Relaxed point defects in Cd5TeSe4 (P3m1)

Each is one defect in a periodic cell, named by the atoms that it adds and removes. Nearby atoms may have rearranged, and its site needn't be the most stable one. Unless it was free, the lattice is the bulk crystal's, which may come from another functional.

Os in place of one Cd atom (Cd39OsSe32Te8), loosely relaxed in r2SCAN+rVV10:
80
Lattice="8.7477 0 0 4.3739 7.5757 0 0 0 35.7115" pbc="T T T"
Cd 2.232 3.803 0.014
Cd 6.598 3.803 0.017
Se 8.772 2.512 0.842
Se 6.586 6.318 0.849
Se 10.946 6.319 0.845
Se 4.398 2.519 0.86
Cd 4.348 2.49 3.507
Cd 8.723 2.488 3.49
Cd 6.535 6.282 3.498
Cd 10.905 6.284 3.494
Se 6.554 3.77 4.336
Se 10.923 3.772 4.335
Se 4.363 7.556 4.339
Se 8.737 7.556 4.346
Cd 0.04 0.034 6.985
Cd 4.415 0.035 6.99
Cd 2.227 3.821 6.981
Cd 6.6 3.822 6.982
Se 4.397 2.547 7.832
Se 8.772 2.547 7.825
Se 6.584 6.333 7.826
Se 10.959 6.332 7.827
Cd 4.344 2.515 10.479
Cd 8.721 2.526 10.471
Cd 6.534 6.302 10.47
Cd 10.907 6.3 10.471
Se 4.363 0.001 11.32
Se 8.736 0.01 11.301
Se 6.549 3.795 11.322
Se 10.923 3.795 11.33
Cd 8.773 0.081 13.941
Cd 4.402 0.06 13.966
Cd 6.585 3.87 13.97
Cd 10.966 3.87 13.98
Se 4.389 2.576 14.795
Se 8.757 2.588 14.804
Se 6.559 6.385 14.814
Se 10.959 6.385 14.825
Cd 4.338 2.563 17.441
Cd 8.707 2.575 17.445
Cd 6.466 6.416 17.46
Cd 10.938 6.41 17.475
Se 10.92 3.873 18.246
Se 4.343 0.052 18.277
Se 6.528 3.883 18.251
Se 8.724 0.127 18.436
Cd 4.359 0.092 20.921
Cd 6.436 4.04 20.871
Cd 11.009 4.029 20.874
Cd 8.764 0.385 21.125
Se 4.345 2.62 21.727
Se 10.965 6.51 21.779
Se 8.701 2.995 21.854
Se 6.501 6.498 21.852
Os 8.805 2.262 24.164
Cd 4.345 2.382 24.359
Cd 10.945 6.21 24.411
Cd 6.476 6.062 24.485
Te 6.817 3.384 25.344
Te 10.704 3.542 25.29
Te 8.7 7.429 25.495
Te 8.746 0.049 25.576
Cd 2.181 3.665 28.145
Cd 6.693 3.64 28.205
Cd 8.801 7.514 28.311
Cd 4.403 7.462 28.381
Se 4.407 2.485 29.039
Se 6.613 6.155 29.09
Se 10.937 6.155 29.112
Se 8.811 2.404 29.192
Cd 4.357 2.484 31.679
Cd 6.565 6.205 31.725
Cd 8.717 2.408 31.83
Cd 10.867 6.184 31.753
Te 2.185 3.687 32.914
Te 6.544 3.714 32.913
Te 4.356 7.435 32.879
Te 8.729 7.548 32.86
Cd 0.036 0.001 35.69
Cd 4.407 0.02 35.68

Os in place of one Cd atom (Cd39OsSe32Te8, charge +2), loosely relaxed in r2SCAN+rVV10:
80
Lattice="8.7477 0 0 4.3739 7.5757 0 0 0 35.7115" pbc="T T T"
Cd 4.38 0.019 0.028
Cd 0.013 0.012 0.067
Cd 2.203 3.807 0.065
Cd 6.565 3.814 0.072
Se 4.372 2.523 0.834
Se 8.743 2.531 0.824
Se 6.568 6.326 0.84
Se 10.925 6.323 0.826
Cd 4.333 2.493 3.513
Cd 8.708 2.495 3.503
Cd 6.523 6.284 3.519
Cd 10.892 6.284 3.506
Se 6.536 3.769 4.303
Se 10.908 3.772 4.301
Se 8.724 7.558 4.31
Se 13.094 7.559 4.301
Cd 0.021 0.022 6.958
Cd 4.398 0.022 6.966
Cd 2.207 3.812 6.959
Cd 6.583 3.811 6.961
Se 4.38 2.536 7.782
Se 8.755 2.534 7.782
Se 6.568 6.324 7.783
Se 10.943 6.322 7.787
Cd 4.335 2.493 10.418
Cd 8.711 2.495 10.419
Cd 6.523 6.287 10.42
Cd 10.893 6.285 10.424
Se 6.538 3.773 11.259
Se 10.914 3.772 11.265
Se 8.725 7.562 11.281
Se 13.099 7.56 11.266
Cd 0.045 0.028 13.882
Cd 4.418 0.038 13.901
Cd 2.233 3.823 13.88
Cd 6.597 3.824 13.873
Se 8.77 2.546 14.738
Se 4.4 2.553 14.772
Se 6.584 6.328 14.766
Se 10.966 6.33 14.77
Cd 8.707 2.504 17.331
Cd 4.329 2.496 17.376
Cd 6.521 6.268 17.371
Cd 10.912 6.277 17.374
Se 8.73 7.552 18.23
Se 8.738 0.011 18.275
Se 6.555 3.758 18.292
Se 10.899 3.763 18.281
Cd 4.427 0.022 20.815
Cd 2.244 3.806 20.872
Cd 6.576 3.834 20.883
Cd 4.434 7.535 20.861
Se 4.402 2.517 21.743
Se 10.96 6.319 21.733
Se 6.613 6.33 21.779
Se 8.761 2.514 22.006
Cd 4.373 2.383 24.328
Cd 10.889 6.375 24.309
Os 8.837 2.563 24.385
Cd 6.562 6.29 24.372
Te 8.728 0.228 25.428
Te 6.733 3.614 25.396
Te 10.861 3.736 25.385
Te 8.738 7.52 25.583
Cd 2.214 3.795 28.341
Cd 6.667 3.769 28.34
Cd 4.453 0.028 28.419
Cd 0.051 0.086 28.38
Se 6.586 6.306 29.04
Se 4.422 2.572 29.08
Se 11.015 6.307 29.101
Se 8.807 2.553 29.226
Cd 6.594 6.3 31.711
Cd 4.339 2.523 31.768
Cd 10.923 6.224 31.794
Cd 8.644 2.431 31.929
Te 4.399 0 32.855
Te 10.897 3.725 32.904
Te 6.508 3.824 32.909
Te 4.395 7.463 32.906

Os in place of one Cd atom (Cd39OsSe32Te8, charge -2), loosely relaxed in r2SCAN+rVV10:
80
Lattice="8.7477 0 0 4.3739 7.5757 0 0 0 35.7115" pbc="T T T"
Se 8.775 2.542 0.838
Se 6.587 6.337 0.831
Se 10.959 6.335 0.844
Se 4.398 2.548 0.853
Cd 4.341 2.491 3.491
Cd 8.716 2.49 3.478
Cd 6.528 6.281 3.469
Cd 10.902 6.281 3.481
Se 6.548 3.773 4.325
Se 10.917 3.771 4.33
Se 8.731 7.556 4.332
Se 13.108 7.557 4.328
Cd 0.039 0.03 6.972
Cd 4.411 0.029 6.977
Cd 2.224 3.817 6.975
Cd 6.6 3.818 6.97
Se 4.396 2.542 7.808
Se 8.768 2.541 7.811
Se 6.581 6.328 7.811
Se 10.957 6.329 7.81
Cd 4.342 2.5 10.46
Cd 8.713 2.501 10.461
Cd 6.526 6.287 10.462
Cd 10.902 6.288 10.46
Se 6.542 3.777 11.294
Se 10.918 3.777 11.289
Se 8.731 7.564 11.286
Se 13.104 7.566 11.29
Cd 0.026 0.037 13.946
Cd 4.402 0.027 13.942
Cd 2.217 3.828 13.946
Cd 6.581 3.83 13.953
Se 4.382 2.54 14.769
Se 8.758 2.552 14.765
Se 6.569 6.342 14.777
Se 10.949 6.338 14.774
Cd 4.331 2.493 17.432
Cd 8.71 2.511 17.423
Cd 6.501 6.33 17.442
Cd 10.915 6.313 17.438
Se 6.53 3.8 18.222
Se 10.915 3.791 18.242
Se 8.718 0.029 18.31
Se 8.727 7.563 18.267
Cd 4.395 0.033 20.945
Cd 6.538 3.887 20.874
Cd 10.964 3.88 20.904
Cd 8.765 0.239 20.991
Se 4.374 2.564 21.732
Se 6.524 6.395 21.735
Se 10.979 6.389 21.758
Se 8.722 2.756 21.864
Os 8.762 2.339 24.244
Cd 4.411 2.533 24.399
Cd 6.497 6.193 24.377
Cd 10.999 6.232 24.42
Te 10.699 3.58 25.301
Te 6.846 3.607 25.37
Te 8.742 7.52 25.447
Te 8.802 0.116 25.517
Cd 2.163 3.742 28.13
Cd 6.615 3.795 28.181
Cd 4.429 0.027 28.261
Cd 4.425 7.509 28.301
Se 8.75 2.474 29.115
Se 4.378 2.554 29.066
Se 10.935 6.242 29.095
Se 6.63 6.28 29.155
Cd 4.316 2.472 31.676
Cd 8.709 2.466 31.719
Cd 10.853 6.235 31.706
Cd 6.514 6.234 31.761
Te 2.159 3.735 32.894
Te 6.522 3.714 32.894
Te 8.708 7.549 32.887
Te 13.066 7.519 32.874
Cd 0.04 0.033 35.672
Cd 4.422 0.043 35.681
Cd 2.234 3.826 35.689
Cd 6.603 3.822 35.691

Os in place of one Cd atom (Cd39OsSe32Te8, charge -1, atomic moments summing to 0.7 μB), loosely relaxed in r2SCAN+rVV10:
80
Lattice="8.7477 0 0 4.3739 7.5757 0 0 0 35.7115" pbc="T T T"
Se 4.402 2.52 0.866
Se 8.774 2.513 0.851
Se 6.59 6.312 0.854
Se 10.954 6.315 0.856
Cd 4.346 2.488 3.5
Cd 8.72 2.486 3.486
Cd 6.534 6.278 3.49
Cd 10.905 6.28 3.491
Se 6.552 3.767 4.346
Se 10.922 3.768 4.345
Se 4.363 7.553 4.347
Se 8.736 7.554 4.353
Cd 0.041 0.038 6.989
Cd 4.415 0.038 6.994
Cd 2.227 3.824 6.986
Cd 6.601 3.825 6.987
Se 4.397 2.55 7.838
Se 8.772 2.55 7.833
Se 6.584 6.336 7.832
Se 10.96 6.335 7.833
Cd 4.343 2.523 10.49
Cd 8.719 2.531 10.483
Cd 6.532 6.307 10.482
Cd 10.905 6.305 10.483
Se 4.361 0.008 11.318
Se 8.734 0.015 11.304
Se 6.547 3.801 11.326
Se 10.921 3.8 11.332
Cd 4.395 0.072 13.978
Cd 8.768 0.091 13.959
Cd 6.581 3.879 13.989
Cd 10.958 3.879 13.998
Se 4.383 2.587 14.791
Se 8.753 2.597 14.808
Se 6.556 6.394 14.811
Se 10.951 6.395 14.813
Cd 4.338 2.57 17.46
Cd 8.709 2.574 17.475
Cd 6.469 6.419 17.482
Cd 10.937 6.415 17.486
Se 6.528 3.884 18.243
Se 10.92 3.878 18.238
Se 4.345 0.06 18.278
Se 8.719 0.116 18.421
Cd 6.481 3.988 20.894
Cd 10.996 3.993 20.895
Cd 4.372 0.097 20.952
Cd 8.786 0.345 21.153
Se 4.357 2.622 21.742
Se 8.724 2.912 21.82
Se 6.526 6.461 21.817
Se 10.97 6.483 21.78
Os 8.782 2.265 24.167
Cd 4.403 2.453 24.405
Cd 10.949 6.176 24.435
Cd 6.464 6.09 24.47
Te 10.707 3.5 25.264
Te 6.836 3.487 25.367
Te 8.761 0.049 25.515
Te 8.707 7.459 25.473
Cd 2.16 3.664 28.106
Cd 6.635 3.684 28.173
Cd 4.403 7.465 28.308
Cd 8.801 7.519 28.283
Se 4.376 2.482 29.062
Se 6.608 6.188 29.122
Se 10.938 6.156 29.107
Se 8.768 2.412 29.161
Cd 4.349 2.456 31.676
Cd 6.558 6.203 31.73
Cd 10.87 6.17 31.725
Cd 8.718 2.395 31.773
Te 2.177 3.674 32.918
Te 6.545 3.697 32.908
Te 4.348 7.436 32.889
Te 8.737 7.525 32.883
Cd 0.043 0.002 35.679
Cd 4.416 0.018 35.675
Cd 2.235 3.802 35.705
Cd 6.602 3.8 35.699

Os in place of one Cd atom (Cd39OsSe32Te8, charge +1, atomic moments summing to 0.8 μB), loosely relaxed in r2SCAN+rVV10:
80
Lattice="8.7477 0 0 4.3739 7.5757 0 0 0 35.7115" pbc="T T T"
Cd 2.225 3.776 0.044
Cd 6.59 3.779 0.049
Cd 4.407 7.553 0.036
Se 4.394 2.493 0.848
Se 8.767 2.494 0.84
Se 6.589 6.294 0.846
Se 10.943 6.291 0.841
Cd 4.352 2.488 3.511
Cd 8.726 2.487 3.505
Cd 6.542 6.28 3.511
Cd 10.909 6.278 3.507
Se 2.179 3.766 4.325
Se 6.555 3.766 4.325
Se 4.366 7.552 4.325
Se 8.742 7.555 4.332
Cd 0.038 0.038 6.976
Cd 4.413 0.038 6.981
Cd 2.225 3.825 6.975
Cd 6.598 3.825 6.976
Se 4.396 2.55 7.813
Se 8.77 2.55 7.81
Se 6.583 6.338 7.81
Se 10.958 6.337 7.811
Cd 8.715 2.539 10.449
Cd 6.53 6.324 10.448
Cd 10.9 6.323 10.449
Cd 4.34 2.531 10.453
Se 4.358 0.021 11.306
Se 8.731 0.026 11.288
Se 6.543 3.813 11.294
Se 10.919 3.813 11.298
Cd 4.402 0.099 13.935
Cd 8.774 0.105 13.912
Cd 6.581 3.897 13.92
Cd 10.967 3.895 13.924
Se 4.385 2.614 14.787
Se 8.757 2.617 14.769
Se 6.563 6.405 14.792
Se 10.954 6.404 14.796
Cd 4.325 2.575 17.407
Cd 8.699 2.588 17.379
Cd 6.487 6.378 17.412
Cd 10.908 6.38 17.416
Se 4.34 0.058 18.252
Se 8.719 0.111 18.339
Se 6.534 3.859 18.275
Se 10.899 3.859 18.271
Cd 4.383 0.088 20.859
Cd 6.511 3.941 20.877
Cd 10.975 3.934 20.876
Cd 8.775 0.183 20.958
Se 4.358 2.594 21.731
Se 10.947 6.432 21.749
Se 6.549 6.428 21.791
Se 8.713 2.746 21.939
Cd 4.354 2.376 24.327
Os 8.798 2.384 24.344
Cd 10.881 6.268 24.349
Cd 6.528 6.173 24.391
Te 6.741 3.514 25.39
Te 10.789 3.625 25.365
Te 8.729 0.061 25.528
Te 8.703 7.474 25.535
Cd 2.182 3.665 28.279
Cd 6.667 3.662 28.309
Cd 4.402 7.482 28.407
Cd 8.805 7.505 28.362
Se 4.407 2.471 29.064
Se 6.597 6.183 29.086
Se 10.959 6.171 29.112
Se 8.791 2.407 29.208
Cd 4.371 2.469 31.736
Cd 6.588 6.211 31.753
Cd 10.907 6.165 31.791
Cd 8.708 2.372 31.891
Te 2.185 3.664 32.913
Te 6.548 3.721 32.914
Te 4.383 7.405 32.903
Te 8.759 7.525 32.855
Cd 8.779 7.567 35.708

Os in place of one Cd atom (Cd39OsSe32Te8, charge +2), relaxed in HSE06:
80
Lattice="8.7477 0 0 4.3739 7.5757 0 0 0 35.7115" pbc="T T T"
Cd 4.389 0.022 0.019
Cd 0.02 0.014 0.058
Cd 2.21 3.811 0.051
Cd 6.573 3.816 0.06
Se 4.378 2.527 0.811
Se 8.75 2.533 0.804
Se 6.575 6.328 0.819
Se 10.932 6.325 0.807
Cd 4.327 2.487 3.503
Cd 8.702 2.49 3.494
Cd 6.519 6.28 3.509
Cd 10.887 6.279 3.498
Se 6.53 3.765 4.292
Se 10.903 3.766 4.29
Se 8.719 7.554 4.299
Se 13.09 7.554 4.291
Cd 0.028 0.029 6.952
Cd 4.405 0.029 6.958
Cd 2.215 3.818 6.952
Cd 6.59 3.816 6.954
Se 4.386 2.541 7.781
Se 8.761 2.54 7.78
Se 6.574 6.329 7.78
Se 10.949 6.328 7.783
Cd 4.328 2.486 10.415
Cd 8.704 2.489 10.415
Cd 6.518 6.28 10.414
Cd 10.887 6.279 10.418
Se 6.533 3.768 11.267
Se 10.909 3.768 11.273
Se 8.721 7.556 11.288
Se 13.095 7.554 11.27
Cd 0.051 0.033 13.879
Cd 4.424 0.041 13.903
Cd 2.241 3.831 13.881
Cd 6.603 3.831 13.875
Se 8.776 2.549 14.748
Se 4.405 2.556 14.783
Se 6.587 6.333 14.779
Se 10.972 6.334 14.783
Cd 8.702 2.489 17.328
Cd 4.329 2.487 17.375
Cd 6.509 6.263 17.372
Cd 10.902 6.272 17.375
Se 8.722 7.546 18.237
Se 8.73 0.003 18.298
Se 6.557 3.752 18.303
Se 10.895 3.755 18.288
Cd 4.428 0.029 20.808
Cd 2.286 3.834 20.859
Cd 6.568 3.853 20.879
Cd 4.443 7.536 20.872
Se 10.962 6.331 21.739
Se 4.411 2.521 21.752
Se 6.618 6.335 21.791
Se 8.779 2.527 22.028
Cd 4.37 2.342 24.32
Cd 10.842 6.372 24.306
Os 8.832 2.565 24.392
Cd 6.559 6.286 24.374
Te 8.709 0.234 25.406
Te 6.731 3.6 25.39
Te 10.854 3.72 25.367
Te 8.719 7.507 25.601
Cd 0.054 0.085 28.417
Cd 2.217 3.797 28.388
Cd 6.666 3.776 28.389
Cd 4.45 0.031 28.45
Se 6.588 6.312 29.039
Se 4.425 2.571 29.069
Se 11.014 6.312 29.084
Se 8.808 2.553 29.21
Cd 6.588 6.297 31.742
Cd 4.341 2.524 31.795
Cd 10.928 6.234 31.813
Cd 8.653 2.435 31.956
Te 8.767 7.571 32.827
Te 10.893 3.731 32.88
Te 6.506 3.817 32.888
Te 4.39 7.465 32.889

Os in place of one Cd atom (Cd39OsSe32Te8, charge +1, atomic moments summing to 0.8 μB), loosely relaxed in HSE06:
80
Lattice="8.7477 0 0 4.3739 7.5757 0 0 0 35.7115" pbc="T T T"
Cd 2.232 3.78 0.034
Cd 6.596 3.783 0.038
Cd 4.413 7.557 0.025
Se 4.4 2.497 0.839
Se 8.772 2.498 0.83
Se 6.594 6.297 0.836
Se 10.95 6.296 0.831
Cd 4.346 2.482 3.506
Cd 8.72 2.482 3.499
Cd 6.536 6.274 3.505
Cd 10.903 6.273 3.5
Se 2.174 3.761 4.318
Se 6.549 3.761 4.319
Se 4.36 7.547 4.319
Se 8.736 7.549 4.326
Cd 0.043 0.043 6.973
Cd 4.418 0.043 6.978
Cd 2.23 3.83 6.972
Cd 6.603 3.83 6.973
Se 4.401 2.555 7.808
Se 8.775 2.555 7.804
Se 6.588 6.343 7.804
Se 10.962 6.342 7.806
Cd 8.709 2.533 10.448
Cd 6.524 6.318 10.447
Cd 10.895 6.317 10.448
Cd 4.335 2.526 10.452
Se 4.352 0.017 11.304
Se 8.726 0.021 11.288
Se 6.538 3.809 11.294
Se 10.914 3.808 11.297
Cd 4.407 0.103 13.939
Cd 8.78 0.108 13.917
Cd 6.587 3.901 13.926
Cd 10.973 3.9 13.93
Se 4.391 2.617 14.792
Se 8.762 2.62 14.775
Se 6.568 6.409 14.797
Se 10.959 6.408 14.801
Cd 4.321 2.569 17.414
Cd 8.694 2.582 17.389
Cd 6.483 6.373 17.42
Cd 10.903 6.374 17.424
Se 4.335 0.053 18.258
Se 8.714 0.104 18.343
Se 6.528 3.855 18.283
Se 10.895 3.853 18.28
Cd 4.387 0.088 20.864
Cd 6.515 3.948 20.886
Cd 10.986 3.941 20.884
Cd 8.778 0.191 20.967
Se 4.365 2.596 21.736
Se 6.55 6.432 21.799
Se 10.951 6.437 21.758
Se 8.722 2.757 21.949
Cd 4.35 2.37 24.332
Os 8.787 2.36 24.333
Cd 6.513 6.168 24.402
Cd 10.88 6.268 24.358
Te 6.772 3.503 25.386
Te 10.752 3.611 25.362
Te 8.73 0.087 25.535
Te 8.697 7.466 25.536
Cd 2.19 3.671 28.286
Cd 6.669 3.667 28.311
Cd 4.409 7.488 28.417
Cd 8.807 7.509 28.363
Se 4.412 2.471 29.068
Se 6.603 6.188 29.09
Se 10.961 6.18 29.112
Se 8.795 2.414 29.196
Cd 4.366 2.464 31.745
Cd 6.583 6.207 31.76
Cd 10.901 6.162 31.796
Cd 8.703 2.372 31.886
Te 8.757 7.524 32.848
Te 2.177 3.658 32.9
Te 6.546 3.716 32.901
Te 4.378 7.408 32.89
Cd 8.785 7.57 35.702

Os in place of one Cd atom (Cd39OsSe32Te8), loosely relaxed in HSE06:
80
Lattice="8.7477 0 0 4.3739 7.5757 0 0 0 35.7115" pbc="T T T"
Cd 2.237 3.804 0.006
Cd 6.603 3.805 0.005
Se 4.404 2.521 0.849
Se 8.776 2.515 0.832
Se 6.591 6.319 0.838
Se 10.951 6.32 0.834
Cd 4.343 2.485 3.498
Cd 8.717 2.483 3.483
Cd 6.53 6.277 3.489
Cd 10.9 6.278 3.485
Se 6.549 3.765 4.332
Se 10.918 3.767 4.331
Se 8.732 7.552 4.341
Se 13.105 7.551 4.334
Cd 0.045 0.039 6.982
Cd 4.419 0.04 6.987
Cd 2.232 3.826 6.978
Cd 6.605 3.826 6.979
Se 4.402 2.552 7.832
Se 8.776 2.552 7.826
Se 6.589 6.337 7.825
Se 10.964 6.336 7.826
Cd 4.338 2.512 10.481
Cd 8.715 2.522 10.473
Cd 6.528 6.299 10.471
Cd 10.9 6.297 10.472
Se 8.73 0.007 11.303
Se 6.543 3.793 11.321
Se 10.917 3.793 11.328
Se 8.731 7.574 11.32
Cd 8.777 0.089 13.945
Cd 4.407 0.068 13.969
Cd 6.589 3.877 13.972
Cd 10.97 3.877 13.981
Se 4.392 2.585 14.8
Se 8.761 2.597 14.809
Se 6.563 6.392 14.816
Se 10.963 6.392 14.825
Cd 4.332 2.564 17.451
Cd 8.702 2.584 17.455
Cd 6.469 6.411 17.468
Cd 10.927 6.406 17.481
Se 4.34 0.055 18.288
Se 6.519 3.882 18.265
Se 10.917 3.873 18.261
Se 8.718 0.126 18.413
Cd 4.365 0.101 20.935
Cd 6.448 4.043 20.889
Cd 11.014 4.034 20.891
Cd 8.768 0.382 21.108
Se 4.354 2.631 21.734
Se 10.97 6.518 21.784
Se 8.712 2.983 21.855
Se 6.506 6.505 21.853
Os 8.793 2.239 24.16
Cd 4.342 2.386 24.375
Cd 10.947 6.206 24.425
Cd 6.463 6.06 24.497
Te 10.677 3.533 25.298
Te 6.845 3.382 25.353
Te 8.693 7.423 25.486
Te 8.748 0.071 25.591
Cd 6.692 3.641 28.213
Cd 2.182 3.664 28.154
Cd 8.803 7.513 28.297
Cd 4.409 7.459 28.388
Se 4.408 2.478 29.041
Se 6.618 6.159 29.094
Se 10.94 6.159 29.111
Se 8.809 2.4 29.184
Cd 4.355 2.477 31.683
Cd 6.56 6.198 31.73
Cd 8.713 2.401 31.827
Cd 10.865 6.178 31.756
Te 8.724 7.545 32.846
Te 2.184 3.679 32.902
Te 6.538 3.708 32.898
Te 4.357 7.431 32.866
Cd 0.041 0.004 35.681
Cd 4.412 0.021 35.67

Os in place of one Cd atom (Cd39OsSe32Te8, charge -1, atomic moments summing to 0.7 μB), loosely relaxed in HSE06:
80
Lattice="8.7477 0 0 4.3739 7.5757 0 0 0 35.7115" pbc="T T T"
Se 8.778 2.516 0.845
Se 6.595 6.314 0.848
Se 4.407 2.523 0.86
Se 10.96 6.317 0.851
Cd 4.341 2.483 3.493
Cd 8.714 2.48 3.479
Cd 6.528 6.273 3.483
Cd 10.899 6.274 3.485
Se 6.547 3.763 4.343
Se 10.916 3.763 4.342
Se 4.358 7.549 4.344
Se 8.731 7.549 4.349
Cd 0.045 0.042 6.987
Cd 4.42 0.042 6.991
Cd 2.233 3.829 6.984
Cd 6.606 3.829 6.985
Se 4.402 2.554 7.838
Se 8.776 2.554 7.832
Se 6.589 6.34 7.831
Se 10.964 6.339 7.832
Cd 4.337 2.519 10.493
Cd 8.713 2.527 10.486
Cd 6.527 6.304 10.484
Cd 10.899 6.302 10.485
Se 4.355 0.005 11.318
Se 8.729 0.012 11.306
Se 6.541 3.798 11.325
Se 10.915 3.798 11.33
Cd 4.398 0.078 13.984
Cd 8.773 0.097 13.965
Cd 6.586 3.884 13.995
Cd 10.962 3.883 14.002
Se 4.387 2.593 14.795
Se 8.758 2.603 14.812
Se 6.561 6.399 14.813
Se 10.954 6.4 14.813
Cd 4.333 2.568 17.475
Cd 8.705 2.577 17.492
Cd 6.471 6.412 17.494
Cd 10.928 6.41 17.497
Se 6.521 3.879 18.249
Se 10.919 3.877 18.248
Se 4.342 0.06 18.287
Se 8.716 0.111 18.405
Cd 6.495 3.988 20.913
Cd 11.007 3.995 20.918
Cd 4.382 0.101 20.976
Cd 8.792 0.338 21.162
Se 4.37 2.627 21.75
Se 8.738 2.901 21.794
Se 6.536 6.463 21.818
Se 10.975 6.484 21.789
Os 8.765 2.241 24.142
Cd 4.406 2.471 24.438
Cd 6.457 6.099 24.493
Cd 10.952 6.156 24.463
Te 10.68 3.476 25.266
Te 6.858 3.491 25.369
Te 8.752 0.07 25.523
Te 8.714 7.465 25.466
Cd 2.161 3.666 28.092
Cd 6.626 3.694 28.159
Cd 4.407 7.47 28.299
Cd 8.801 7.521 28.259
Se 4.374 2.477 29.068
Se 6.61 6.198 29.13
Se 10.938 6.163 29.107
Se 8.762 2.417 29.155
Cd 4.342 2.449 31.674
Cd 6.551 6.197 31.731
Cd 10.866 6.165 31.719
Cd 8.712 2.391 31.761
Te 2.172 3.669 32.908
Te 6.539 3.688 32.897
Te 4.345 7.438 32.879
Te 8.732 7.521 32.873
Cd 0.048 0.006 35.666
Cd 4.421 0.021 35.666
Cd 2.24 3.804 35.695
Cd 6.608 3.802 35.686

Os in place of one Cd atom (Cd39OsSe32Te8, charge -2), relaxed in HSE06:
80
Lattice="8.7477 0 0 4.3739 7.5757 0 0 0 35.7115" pbc="T T T"
Se 4.403 2.549 0.844
Se 8.776 2.541 0.828
Se 6.589 6.335 0.822
Se 10.962 6.336 0.836
Cd 4.335 2.487 3.481
Cd 8.708 2.484 3.467
Cd 6.521 6.276 3.46
Cd 10.896 6.276 3.473
Se 6.543 3.769 4.319
Se 10.911 3.766 4.323
Se 8.725 7.552 4.323
Se 13.102 7.553 4.322
Cd 0.044 0.036 6.967
Cd 4.416 0.035 6.969
Cd 2.229 3.823 6.969
Cd 6.605 3.824 6.964
Se 4.4 2.547 7.806
Se 8.772 2.547 7.81
Se 6.586 6.333 7.81
Se 10.961 6.334 7.808
Cd 4.335 2.493 10.459
Cd 8.707 2.495 10.462
Cd 6.52 6.28 10.462
Cd 10.896 6.28 10.46
Se 6.537 3.772 11.298
Se 10.913 3.771 11.295
Se 8.725 7.558 11.291
Se 13.098 7.561 11.294
Cd 4.409 0.036 13.949
Cd 0.032 0.048 13.953
Cd 2.223 3.835 13.956
Cd 6.589 3.838 13.96
Se 4.389 2.548 14.778
Se 8.763 2.56 14.778
Se 10.955 6.346 14.782
Se 6.574 6.351 14.785
Cd 4.325 2.493 17.449
Cd 8.704 2.516 17.446
Cd 6.49 6.336 17.458
Cd 10.911 6.318 17.456
Se 6.519 3.807 18.23
Se 10.914 3.797 18.25
Se 8.712 0.036 18.327
Se 8.721 7.566 18.281
Cd 6.524 3.923 20.892
Cd 11.003 3.915 20.922
Cd 4.404 0.051 20.971
Cd 8.777 0.251 21.037
Se 4.388 2.58 21.742
Se 8.74 2.798 21.803
Se 6.536 6.413 21.772
Se 10.986 6.411 21.768
Os 8.754 2.315 24.179
Cd 4.399 2.53 24.427
Cd 6.474 6.167 24.441
Cd 11 6.207 24.445
Te 10.678 3.551 25.262
Te 6.857 3.542 25.352
Te 8.74 7.51 25.431
Te 8.769 0.135 25.524
Cd 2.167 3.736 28.103
Cd 4.424 0.017 28.23
Cd 6.628 3.773 28.163
Cd 4.427 7.519 28.315
Se 4.378 2.543 29.055
Se 8.763 2.478 29.134
Se 10.935 6.236 29.09
Se 6.624 6.262 29.143
Cd 4.314 2.465 31.663
Cd 8.71 2.459 31.727
Cd 10.85 6.226 31.7
Cd 6.514 6.228 31.751
Te 2.165 3.73 32.888
Te 6.52 3.711 32.882
Te 8.709 7.548 32.877
Te 13.067 7.51 32.864
Cd 0.044 0.034 35.659
Cd 4.426 0.044 35.674
Cd 2.237 3.826 35.684
Cd 6.607 3.822 35.676
